Relaxed crystal structures

Mg2SnSiP4 (I-4), relaxed in r2SCAN:
{"group": "I-4", "cell": {"a": 5.794, "c": 10.882}, "sites": [["Mg", "2a", 0, 0, 0], ["Mg", "2c", 0, 0.5, 0.25], ["Sn", "2b", 0, 0, 0.5], ["Si", "2d", 0, 0.5, 0.75], ["P", "8g", 0.2286, 0.2726, 0.8659]]}

Rb2CdSnTe4 (I-42m), relaxed in r2SCAN:
{"group": "I-42m", "cell": {"a": 8.952, "c": 7.47}, "sites": [["Rb", "4c", 0, 0.5, 0], ["Cd", "2a", 0, 0, 0], ["Sn", "2b", 0, 0, 0.5], ["Te", "8i", 0.1688, 0.1688, 0.2611]]}

Nd2SnI2 (R-3m), relaxed in r2SCAN:
{"group": "R-3m", "cell": {"a": 4.526, "c": 33.358}, "sites": [["Nd", "6c", 0, 0, 0.3862], ["Sn", "3a", 0, 0, 0], ["I", "6c", 0, 0, 0.2214]]}
